Relaxed structures from a DFT study of these cases:
- an O vacancy near the interface of amorphous Al2O3 on amorphous In3GaZn2O8
- an O vacancy with added H near the interface of amorphous Al2O3 on amorphous In3GaZn2O8

They can include metastable forms and reference structures, such as a clean host or a free molecule. Learned potentials proposed many of the starting structures, and made any amorphous part.

A periodic cell (Al52Ga10HIn30O157Zn20, charge +2, net moment 1 μB), relaxed in r2SCAN:
270
Lattice="11 0 0 0 11 0 0 0 26.1985" pbc="T T T"
O 0.324 10.071 0.226
O 7.536 9.476 0.263
In 8.249 3.509 0.387
In 2.568 3.767 0.627
O 5.556 7.166 0.62
Zn 6.886 0.23 0.779
Zn 3.58 0.357 0.766
O 9.254 5.165 1.008
Ga 5.746 5.28 1.025
O 5.987 3.208 1.138
In 3.487 7.462 1.093
In 9.394 9.109 1.08
O 1.333 7.74 1.174
O 3.871 5.225 1.42
In 0.102 6.046 1.411
Zn 0.065 2.488 1.598
O 9.206 2.24 1.713
O 3.282 9.681 1.727
O 3.305 2.06 1.915
Zn 1.35 9.708 1.954
O 1.067 4.015 2.288
O 5.838 0.133 2.435
O 9.453 7.504 2.434
O 0.88 0.841 2.529
O 8.877 10.511 2.603
O 6.555 5.63 2.737
Zn 8.488 5.723 2.695
In 5.347 2.151 2.773
O 3.979 7.272 3.163
Ga 10.37 0.153 3.442
Zn 4.133 5.188 3.41
Ga 2.339 1.578 3.463
Zn 8.9 2.763 3.522
In 4.319 9.483 3.537
O 0.575 6.547 3.653
O 0.263 9.485 3.654
O 7.19 2.009 3.901
O 9.475 4.528 4.025
Ga 10.207 7.777 4.142
In 7.297 10.735 4.107
O 4.697 3.517 4.224
Zn 2.331 7.141 4.238
O 6.189 8.957 4.175
O 3.465 0.34 4.275
In 0.669 4.47 4.331
In 6.463 6.922 4.491
O 10.054 1.499 4.611
O 2.678 5.318 4.838
O 1.78 2.589 4.919
O 8.566 7.17 5.054
O 2.979 8.701 5.214
Zn 1.234 9.532 5.364
In 6.338 2.882 5.599
O 6.887 4.982 5.607
O 8.698 10.206 5.745
O 6.279 0.555 5.864
O 10.855 8.176 5.946
Zn 4.264 0.526 5.997
In 8.97 5.029 6.055
In 3.173 3.884 6.17
O 0.111 4.848 6.346
O 5.37 7.041 6.288
In 9.226 1.104 6.487
Zn 1.257 1.593 6.569
O 4.533 2.367 6.64
O 8.146 2.963 6.784
In 8.861 8.422 6.899
O 1.376 10.66 6.892
Zn 0.396 6.6 7.04
In 3.909 8.189 7.058
Zn 5.943 5.484 7.23
O 4.416 10.251 7.517
O 10.71 1.849 7.637
O 9.363 6.461 7.685
O 2.151 2.887 7.804
In 6.546 10.773 7.772
O 4.205 4.776 7.94
O 1.817 7.766 7.879
O 7.264 8.873 8.249
Ga 0.973 9.474 8.204
O 8.376 0.626 8.398
In 4.048 2.542 8.7
O 10.226 9.24 8.82
In 7.731 2.759 8.89
O 6.832 4.814 8.874
O 5.939 1.564 8.951
In 0.383 3.095 9.11
O 4.465 8.001 9.182
Zn 8.625 5.599 9.252
In 4.006 10.104 9.603
O 9.43 3.84 9.731
In 4.819 5.356 9.847
Zn 2.228 7.559 9.823
O 1.907 9.661 9.854
O 3.341 1.021 9.989
In 9.378 0.124 10.124
In 6.49 8.204 10.1
Ga 10.072 8.11 10.342
O 8.451 7.203 10.427
O 10.959 1.401 10.497
O 1.762 3.917 10.45
Zn 1.602 0.542 10.555
O 4.639 3.384 10.606
O 0.455 6.98 10.621
O 5.828 10.162 10.683
Zn 5.963 1.336 10.932
O 7.96 1.621 10.904
O 3.149 6.36 10.959
O 6.008 6.392 11.218
O 9.803 9.565 11.515
Ga 3.082 3.239 11.556
In 9.228 2.927 11.885
In 1.268 5.48 11.885
Zn 7.907 6.319 12.143
O 2.33 1.665 12.403
O 10.87 3.955 12.464
O 7.962 4.498 12.623
In 4.427 6.734 12.591
H 3.146 1.208 12.712
O 5.101 1.175 12.706
O 3.137 4.569 12.839
Zn 5.421 10.258 12.811
O 5.711 8.39 12.891
O 10.057 1.407 13.316
Ga 9.873 9.018 13.299
O 8.548 7.693 13.39
In 2.492 9.365 13.585
Ga 0.844 1.482 13.652
O 0.564 8.406 13.742
O 0.783 5.706 13.999
O 3.21 7.408 14.04
Ga 5.861 1.97 14.192
O 5.633 3.827 14.217
Al 10.917 4.217 14.198
Al 7.482 4.167 14.293
O 7.672 2.352 14.389
O 1.442 10.992 14.486
Zn 3.781 4.296 14.578
In 6.999 8.459 14.579
O 6.372 10.484 14.616
O 1.002 2.934 14.747
O 9.407 9.957 14.828
Al 0.706 7.12 14.966
O 9.385 4.453 15.051
In 9.111 1.062 15.222
O 7.221 5.683 15.334
O 3.027 9.335 15.682
O 10.126 7.253 15.818
O 5.223 1.541 15.928
Al 3.567 7.607 15.916
O 3.996 5.76 15.959
Al 8.912 5.952 15.962
O 5.55 7.657 15.957
Al 1.825 10.51 16.232
Al 6.135 0.034 16.276
O 3.013 3.512 16.305
O 1.844 6.87 16.259
Al 9.713 8.964 16.302
Al 5.723 5.843 16.427
Al 1.2 2.633 16.551
O 8.014 8.469 16.582
O 10.371 2.073 16.653
Al 2.31 5.191 16.739
O 7.804 0.383 16.792
O 2.039 1.126 16.852
O 0.271 9.713 16.891
Al 4.54 2.829 16.991
O 0.618 4.328 17
O 5.718 4.158 17.223
Al 9.748 3.582 17.389
O 5.46 9.83 17.368
O 8.851 5.16 17.535
Al 6.5 8.268 17.495
O 8.019 2.872 17.814
O 3.806 7.749 17.875
O 6.587 6.405 17.968
Al 7.24 4.44 18.13
O 2.57 10.246 18.186
Al 7.878 1.219 18.352
Al 4.065 9.402 18.36
O 4.167 2.007 18.468
O 2.509 5.298 18.479
Al 0.803 9.623 18.643
Al 2.499 1.108 18.716
O 1.394 2.583 18.745
Al 2.665 6.966 18.975
Al 1.074 4.377 19.131
O 6.429 0.605 19.166
O 10.176 3.503 19.178
O 1.288 8.012 19.161
O 6.79 8.559 19.241
O 10.113 9.109 19.243
O 9.303 0.887 19.353
O 0.777 0.223 19.523
Al 10.853 1.856 19.527
O 0.004 5.766 19.453
Al 7.176 6.829 19.699
O 7.472 4.749 19.875
Al 10.627 7.457 19.912
Al 5.032 1.549 19.987
Al 9.398 5.056 19.968
O 8.887 6.829 20.036
O 4.498 9.375 20.142
Al 6.343 10.007 20.303
Al 9.439 10.357 20.258
O 3.299 0.884 20.414
O 3.391 6.799 20.565
O 1.808 4.313 20.904
O 5.892 6.408 20.867
O 5.875 2.849 20.962
O 7.937 10.232 21.074
O 0.42 1.915 21.252
Al 6.095 4.653 21.322
Al 4.792 7.78 21.309
Al 0.932 0.2 21.445
O 5.527 0.381 21.395
O 2.036 9.823 21.538
Al 3.751 10.482 21.497
O 9.801 4.65 21.642
O 0.111 7.445 21.626
Al 2.907 5.507 21.654
O 10.386 10.417 21.721
O 6.139 8.803 21.967
Al 1.339 3.098 22.098
O 4.329 4.588 22.209
Al 6.473 1.694 22.296
Al 1.662 8.165 22.393
Al 0.076 5.771 22.535
O 3.592 8.299 22.587
O 8.137 2.284 22.681
Al 7.528 9.581 22.664
O 7.15 4.858 22.821
O 1.852 6.318 22.809
O 2.731 2.417 23.008
Al 8.773 4.069 22.965
O 0.612 4.058 23.332
O 3.938 10.918 23.304
O 0.974 0.426 23.423
Al 10.428 10.018 23.425
Al 4.11 3.405 23.51
O 8.955 8.912 23.479
O 7.001 0.09 23.575
O 5.555 2.39 23.684
O 9.812 5.895 23.801
Al 2.606 0.863 23.882
O 0.71 8.816 23.869
O 4.972 6.447 24.078
Al 6.522 5.771 24.224
Al 4.104 7.913 24.213
Al 8.494 1.48 24.254
Al 5.373 10.805 24.346
Al 9.223 7.39 24.427
O 9.799 0.322 24.578
O 9.303 3.359 24.594
O 7.522 7.123 24.84
O 5.347 9.103 24.823
Al 0.028 3.878 24.959
O 3.988 3.401 25.295
Al 0.486 0.619 25.375
O 2.78 8.044 25.352
O 2.304 0.624 25.561
Al 5.662 2.594 25.581
O 6.575 4.611 25.564
Al 0.988 8.413 25.628
O 7.427 1.781 25.656
O 5.152 0.769 25.831
O 10.236 7.763 25.823
Al 6.517 8.216 25.821
O 0.427 2.353 25.851
O 1.001 4.964 25.97

A periodic cell (Al52Ga10HIn30O157Zn20, charge +3), relaxed in r2SCAN:
270
Lattice="11 0 0 0 11 0 0 0 26.1985" pbc="T T T"
O 0.316 10.07 0.232
O 7.534 9.48 0.266
In 8.245 3.507 0.392
In 2.572 3.776 0.626
O 5.554 7.169 0.61
Zn 6.875 0.231 0.771
Zn 3.575 0.363 0.766
O 9.261 5.158 1.007
Ga 5.75 5.287 1.018
O 5.995 3.217 1.136
In 3.49 7.467 1.09
In 9.394 9.111 1.073
O 1.337 7.744 1.176
O 3.876 5.231 1.421
In 0.103 6.052 1.403
Zn 0.071 2.505 1.592
O 9.216 2.233 1.708
O 3.285 9.685 1.723
O 3.312 2.067 1.917
Zn 1.355 9.708 1.953
O 1.076 4.023 2.291
O 5.834 0.14 2.436
O 9.466 7.506 2.427
O 0.887 0.852 2.516
O 8.884 10.503 2.611
O 6.564 5.638 2.73
Zn 8.497 5.727 2.688
In 5.351 2.162 2.766
O 3.997 7.28 3.161
Ga 10.381 0.166 3.419
Zn 4.141 5.196 3.406
Ga 2.339 1.585 3.459
Zn 8.916 2.773 3.512
In 4.33 9.495 3.526
O 0.584 6.556 3.659
O 0.274 9.499 3.662
O 7.203 2.027 3.882
O 9.491 4.535 4.022
Ga 10.224 7.792 4.132
In 7.302 10.752 4.09
O 4.7 3.524 4.225
Zn 2.341 7.149 4.222
O 6.197 8.973 4.181
O 3.436 0.329 4.28
In 0.681 4.479 4.331
In 6.473 6.935 4.471
O 10.064 1.498 4.605
O 2.686 5.33 4.842
O 1.788 2.593 4.924
O 8.581 7.18 5.045
O 2.987 8.7 5.21
Zn 1.254 9.553 5.367
In 6.35 2.89 5.582
O 6.904 4.985 5.593
O 6.263 0.587 5.822
O 8.644 10.232 5.794
O 10.865 8.2 5.949
Zn 4.259 0.536 5.986
In 8.982 5.04 6.043
In 3.187 3.887 6.157
O 5.412 7.053 6.287
O 0.122 4.848 6.355
In 9.254 1.127 6.481
Zn 1.292 1.59 6.574
O 4.541 2.372 6.637
O 8.161 2.973 6.783
In 8.872 8.42 6.876
O 1.44 10.658 6.918
Zn 0.409 6.611 7.019
In 3.928 8.184 7.031
Zn 5.964 5.482 7.213
O 4.466 10.24 7.489
O 10.746 1.818 7.652
O 9.378 6.473 7.68
In 6.599 10.778 7.695
O 2.167 2.899 7.817
O 4.226 4.783 7.931
O 1.831 7.77 7.882
O 7.302 8.893 8.244
Ga 1.006 9.477 8.222
O 8.392 0.651 8.394
In 4.076 2.56 8.69
O 10.262 9.268 8.85
O 5.954 1.558 8.944
In 7.74 2.763 8.884
O 6.845 4.829 8.877
In 0.387 3.121 9.089
Zn 8.647 5.6 9.238
O 4.497 7.984 9.159
In 4.059 10.103 9.555
O 9.441 3.842 9.732
In 4.846 5.388 9.825
Zn 2.237 7.536 9.803
O 1.964 9.661 9.886
O 3.395 1.012 9.976
In 9.4 0.129 10.107
In 6.516 8.196 10.05
Ga 10.08 8.122 10.349
Zn 1.632 0.596 10.449
O 8.467 7.2 10.423
O 10.981 1.409 10.499
O 1.75 3.94 10.46
O 4.652 3.411 10.603
O 0.468 7.005 10.651
O 5.843 10.128 10.715
Zn 5.96 1.363 10.918
O 7.966 1.614 10.908
O 3.15 6.351 10.944
O 6.015 6.43 11.234
Ga 3.094 3.294 11.546
O 9.792 9.574 11.524
In 9.23 2.915 11.886
In 1.236 5.48 11.893
Zn 7.901 6.307 12.126
O 2.382 1.704 12.39
O 10.877 3.919 12.485
O 7.96 4.492 12.613
In 4.404 6.67 12.59
O 5.102 1.164 12.701
H 3.218 1.278 12.704
O 3.165 4.618 12.85
Zn 5.561 10.281 12.775
O 5.527 8.413 12.991
O 10.083 1.369 13.317
Ga 9.796 9.033 13.3
O 8.463 7.724 13.371
Ga 0.874 1.489 13.598
In 2.372 9.252 13.748
O 0.48 8.365 13.761
O 0.76 5.682 14.009
O 3.142 7.398 14.01
Ga 5.864 1.953 14.198
O 5.626 3.808 14.21
Al 10.907 4.185 14.224
Al 7.476 4.159 14.281
O 7.676 2.34 14.366
O 1.579 10.998 14.422
Zn 3.77 4.246 14.593
In 6.928 8.431 14.597
O 6.406 10.493 14.614
O 1.009 2.9 14.743
O 9.424 9.966 14.845
O 9.356 4.444 15.041
Al 0.634 7.072 14.998
In 9.11 1.063 15.226
O 7.192 5.679 15.324
O 3.037 9.31 15.728
O 10.073 7.242 15.837
O 5.223 1.528 15.932
O 3.973 5.751 15.942
Al 8.875 5.93 15.97
Al 3.556 7.578 15.971
O 5.515 7.637 15.979
Al 6.146 0.025 16.287
O 3.007 3.503 16.311
O 1.822 6.867 16.254
Al 9.688 8.969 16.319
Al 1.857 10.501 16.298
Al 5.705 5.823 16.436
Al 1.185 2.629 16.557
O 7.98 8.482 16.575
O 10.362 2.07 16.656
Al 2.277 5.177 16.738
O 7.811 0.378 16.801
O 2.032 1.128 16.844
O 0.593 4.333 16.94
O 0.277 9.705 16.881
Al 4.531 2.811 17.001
O 5.703 4.146 17.226
Al 9.733 3.574 17.398
O 5.446 9.817 17.362
O 8.831 5.145 17.536
Al 6.487 8.257 17.51
O 8.007 2.862 17.821
O 3.785 7.737 17.891
O 6.575 6.394 17.968
Al 7.225 4.426 18.143
O 2.565 10.242 18.171
Al 7.868 1.21 18.365
Al 4.062 9.394 18.376
O 4.154 1.994 18.476
O 2.483 5.293 18.475
Al 2.487 1.11 18.734
O 1.382 2.592 18.725
Al 0.787 9.619 18.652
Al 2.647 6.954 18.997
O 6.415 0.592 19.163
O 10.173 3.503 19.179
Al 1.071 4.373 19.173
O 1.275 8.011 19.162
O 6.776 8.548 19.247
O 10.099 9.11 19.233
O 9.298 0.883 19.358
O 0.782 0.229 19.509
Al 10.843 1.853 19.527
O 10.995 5.763 19.453
Al 7.165 6.817 19.709
O 7.466 4.745 19.88
Al 10.614 7.454 19.917
Al 5.023 1.537 19.998
Al 9.388 5.055 19.976
O 8.878 6.827 20.033
O 4.486 9.366 20.145
Al 6.331 9.995 20.316
Al 9.426 10.353 20.264
O 3.287 0.874 20.421
O 3.381 6.788 20.577
O 1.806 4.307 20.915
O 5.88 6.396 20.869
O 5.872 2.839 20.964
O 7.927 10.228 21.078
O 0.421 1.916 21.243
Al 6.084 4.642 21.332
Al 4.787 7.768 21.323
O 5.518 0.37 21.396
Al 0.93 0.202 21.452
O 2.022 9.815 21.527
Al 3.739 10.465 21.509
O 9.799 4.648 21.644
O 0.102 7.441 21.628
Al 2.903 5.503 21.676
O 10.383 10.416 21.716
O 6.136 8.796 21.964
Al 1.331 3.091 22.111
O 4.324 4.579 22.215
Al 6.474 1.682 22.302
Al 1.652 8.167 22.396
Al 0.069 5.77 22.543
O 3.584 8.313 22.585
O 8.136 2.285 22.682
Al 7.52 9.578 22.672
O 7.145 4.857 22.821
O 1.844 6.322 22.818
O 2.725 2.415 23.014
Al 8.768 4.072 22.97
O 0.606 4.061 23.335
O 3.929 10.916 23.307
O 0.97 0.429 23.412
Al 10.422 10.021 23.424
Al 4.107 3.396 23.515
O 8.952 8.914 23.48
O 6.992 0.091 23.57
O 5.552 2.382 23.685
O 9.8 5.89 23.802
Al 2.598 0.861 23.886
O 0.705 8.821 23.869
O 4.972 6.461 24.05
Al 6.518 5.778 24.22
Al 4.102 7.924 24.211
Al 8.503 1.495 24.258
Al 5.367 10.814 24.347
Al 9.22 7.39 24.428
O 9.799 0.325 24.578
O 9.301 3.355 24.597
O 7.519 7.128 24.838
O 5.346 9.111 24.821
Al 0.025 3.881 24.964
O 3.989 3.402 25.297
O 2.778 8.047 25.349
Al 0.479 0.62 25.384
O 2.295 0.616 25.562
Al 5.664 2.599 25.58
O 6.571 4.616 25.557
Al 0.988 8.415 25.627
O 7.425 1.782 25.655
O 5.148 0.775 25.834
O 0.429 2.356 25.848
O 10.239 7.758 25.822
Al 6.516 8.223 25.818
O 1.002 4.967 25.969

A periodic cell (Al52Ga10HIn30O157Zn20, net moment 1 μB), relaxed in r2SCAN:
270
Lattice="11 0 0 0 11 0 0 0 26.1985" pbc="T T T"
O 7.541 9.482 0.237
O 0.333 10.068 0.204
In 8.228 3.53 0.404
In 2.561 3.759 0.636
O 5.54 7.169 0.605
Zn 6.931 0.246 0.795
Zn 3.598 0.348 0.774
O 9.232 5.192 0.996
Ga 5.732 5.282 1.034
O 5.977 3.203 1.135
In 3.468 7.464 1.095
In 9.393 9.105 1.081
O 1.313 7.736 1.156
O 3.857 5.23 1.407
In 0.097 6.029 1.432
Zn 0.051 2.455 1.613
O 9.187 2.251 1.701
O 3.276 9.675 1.724
O 3.294 2.054 1.898
Zn 1.342 9.709 1.959
O 1.044 4.003 2.272
O 5.847 0.129 2.41
O 9.443 7.505 2.426
O 0.87 0.813 2.526
O 8.865 10.527 2.565
O 6.535 5.636 2.735
Zn 8.469 5.735 2.707
In 5.335 2.137 2.781
O 3.938 7.271 3.157
Zn 4.133 5.205 3.412
Ga 10.349 0.121 3.467
Ga 2.334 1.562 3.454
Zn 8.881 2.753 3.526
O 0.563 6.529 3.627
O 0.254 9.465 3.647
In 4.29 9.462 3.559
O 7.173 1.995 3.908
O 9.451 4.526 4.013
Ga 10.193 7.757 4.143
In 7.28 10.714 4.115
O 3.516 0.366 4.248
O 4.704 3.534 4.198
O 6.173 8.933 4.162
In 0.653 4.452 4.329
Zn 2.307 7.14 4.274
In 6.441 6.904 4.548
O 10.052 1.508 4.587
O 2.663 5.311 4.82
O 1.775 2.586 4.885
O 8.55 7.152 5.042
O 2.955 8.716 5.219
Zn 1.192 9.511 5.396
In 6.329 2.89 5.606
O 8.784 10.175 5.638
O 6.86 4.998 5.656
O 6.309 0.518 5.9
O 10.851 8.131 5.927
Zn 4.284 0.53 6
In 8.962 5.016 6.065
In 3.164 3.903 6.173
O 0.105 4.86 6.324
O 5.264 6.999 6.301
In 9.199 1.074 6.46
Zn 1.233 1.584 6.537
O 4.527 2.381 6.608
O 8.146 2.959 6.748
In 8.865 8.425 6.895
O 1.304 10.653 6.907
Zn 0.388 6.589 7.082
In 3.874 8.222 7.107
Zn 5.902 5.491 7.301
O 10.67 1.92 7.55
O 4.357 10.286 7.541
O 2.134 2.883 7.732
O 9.357 6.454 7.679
O 1.8 7.767 7.905
In 6.484 10.777 7.863
O 4.195 4.74 8.036
O 7.213 8.829 8.177
Ga 0.966 9.48 8.257
O 8.366 0.586 8.365
In 4.007 2.557 8.684
O 10.207 9.193 8.829
O 5.931 1.625 8.907
In 7.771 2.753 8.856
O 6.834 4.797 8.912
In 0.392 3.055 9.089
Zn 8.63 5.602 9.26
O 4.38 8.077 9.253
O 9.448 3.851 9.702
In 3.96 10.185 9.664
O 3.215 1.087 9.947
Zn 2.318 7.534 9.852
O 1.865 9.668 9.902
In 4.858 5.197 9.996
In 9.304 0.061 10.132
In 6.492 8.205 10.07
O 10.841 1.391 10.423
O 1.835 3.792 10.398
O 8.497 7.198 10.441
Ga 10.149 8.058 10.363
O 5.888 10.214 10.547
O 0.548 6.939 10.648
Zn 1.495 0.49 10.691
O 4.641 3.239 10.693
Zn 5.952 1.572 10.92
O 7.951 1.641 10.868
O 3.23 6.31 11.048
O 6.059 6.389 11.23
O 9.867 9.528 11.535
Ga 3.01 2.844 11.576
In 9.284 2.897 11.824
In 1.397 5.342 11.853
Zn 7.965 6.295 12.14
H 3.445 9.847 12.248
O 2.117 1.395 12.321
O 10.852 4.001 12.443
O 7.999 4.468 12.633
In 4.532 6.971 12.552
O 5.26 1.226 12.699
Zn 5.566 10.354 12.706
O 2.988 4.216 12.83
O 5.92 8.497 12.785
O 10.03 1.405 13.322
Ga 9.915 8.979 13.308
O 8.622 7.626 13.445
Ga 0.851 1.448 13.615
In 2.464 9.45 13.651
O 0.613 8.385 13.755
O 0.878 5.665 14.032
O 3.31 7.482 14.043
Ga 5.881 2.02 14.207
O 5.664 3.876 14.249
Al 10.943 4.213 14.173
Al 7.522 4.173 14.304
O 7.683 2.381 14.501
Zn 3.79 4.339 14.483
In 7.073 8.496 14.571
O 6.395 10.478 14.636
O 1.315 10.956 14.581
O 0.958 2.894 14.749
O 9.406 9.921 14.833
Al 0.741 7.091 14.964
O 9.441 4.462 15.089
In 9.142 1.054 15.218
O 7.264 5.681 15.355
O 3.037 9.364 15.72
O 10.177 7.246 15.845
O 5.235 1.548 15.938
O 4.02 5.758 15.932
Al 3.602 7.619 15.897
O 5.587 7.662 15.936
Al 8.947 5.963 15.976
Al 6.155 0.046 16.274
O 3.015 3.513 16.288
O 1.886 6.88 16.262
Al 9.741 8.952 16.312
Al 1.802 10.521 16.269
Al 5.745 5.835 16.397
Al 1.208 2.629 16.516
O 8.051 8.442 16.609
O 10.385 2.055 16.693
Al 2.349 5.187 16.717
O 7.829 0.372 16.804
O 2.05 1.136 16.889
O 0.267 9.714 16.941
Al 4.539 2.839 16.977
O 0.644 4.315 17.038
O 5.721 4.164 17.227
Al 9.758 3.583 17.373
O 5.479 9.836 17.369
Al 6.513 8.265 17.485
O 8.869 5.168 17.557
O 8.024 2.88 17.814
O 3.834 7.755 17.872
O 6.59 6.405 17.963
Al 7.245 4.447 18.122
O 2.574 10.254 18.221
Al 7.894 1.226 18.347
Al 4.075 9.412 18.347
O 4.182 2.026 18.472
O 2.534 5.302 18.467
Al 2.516 1.13 18.727
Al 0.813 9.628 18.678
O 1.413 2.585 18.806
Al 2.681 6.969 18.957
Al 1.082 4.381 19.093
O 6.442 0.613 19.164
O 10.178 3.505 19.173
O 1.301 8.01 19.169
O 6.794 8.559 19.238
O 10.126 9.11 19.278
O 9.305 0.899 19.37
O 0.014 5.771 19.442
Al 10.861 1.867 19.534
O 0.769 0.225 19.554
Al 7.18 6.828 19.689
O 7.471 4.752 19.872
Al 9.406 5.055 19.943
Al 10.633 7.454 19.911
Al 5.048 1.558 19.983
O 8.892 6.827 20.029
O 4.504 9.382 20.137
Al 6.349 10.013 20.29
Al 9.449 10.37 20.269
O 3.313 0.898 20.42
O 3.398 6.806 20.557
O 1.802 4.334 20.906
O 5.896 6.413 20.863
O 5.888 2.852 20.968
O 7.939 10.232 21.07
O 0.407 1.924 21.274
Al 6.104 4.657 21.314
Al 4.796 7.787 21.301
O 5.537 0.384 21.388
Al 0.927 0.211 21.466
O 2.037 9.835 21.539
Al 3.757 10.491 21.491
O 9.809 4.655 21.625
Al 2.91 5.517 21.647
O 0.113 7.447 21.625
O 10.381 10.428 21.742
O 6.14 8.804 21.964
Al 1.336 3.115 22.093
O 4.33 4.591 22.197
Al 6.484 1.692 22.306
Al 1.662 8.175 22.39
Al 0.077 5.774 22.524
O 3.592 8.306 22.58
O 8.144 2.303 22.686
Al 7.521 9.592 22.66
O 7.15 4.871 22.819
O 1.855 6.326 22.807
O 2.729 2.431 23.004
Al 8.786 4.109 22.968
O 0.605 4.068 23.335
O 3.943 10.928 23.297
O 0.987 0.433 23.431
Al 10.415 10.017 23.438
Al 4.112 3.415 23.506
O 8.943 8.917 23.476
O 6.989 0.097 23.561
O 5.556 2.401 23.679
O 9.779 5.898 23.767
Al 2.618 0.878 23.884
O 0.706 8.819 23.86
O 4.958 6.446 24.057
Al 6.508 5.774 24.223
Al 4.098 7.915 24.208
Al 8.529 1.533 24.265
Al 5.375 10.808 24.347
Al 9.204 7.391 24.42
O 9.804 0.337 24.575
O 9.309 3.368 24.596
O 7.506 7.127 24.833
O 5.341 9.104 24.814
Al 0.037 3.867 24.968
O 3.981 3.403 25.287
O 2.772 8.045 25.34
Al 0.503 0.614 25.374
O 2.321 0.631 25.561
O 7.432 1.794 25.647
Al 5.657 2.594 25.581
O 6.559 4.615 25.559
Al 0.979 8.411 25.623
O 5.156 0.774 25.822
O 10.223 7.772 25.8
Al 6.51 8.224 25.823
O 0.429 2.344 25.852
O 0.995 4.966 25.965
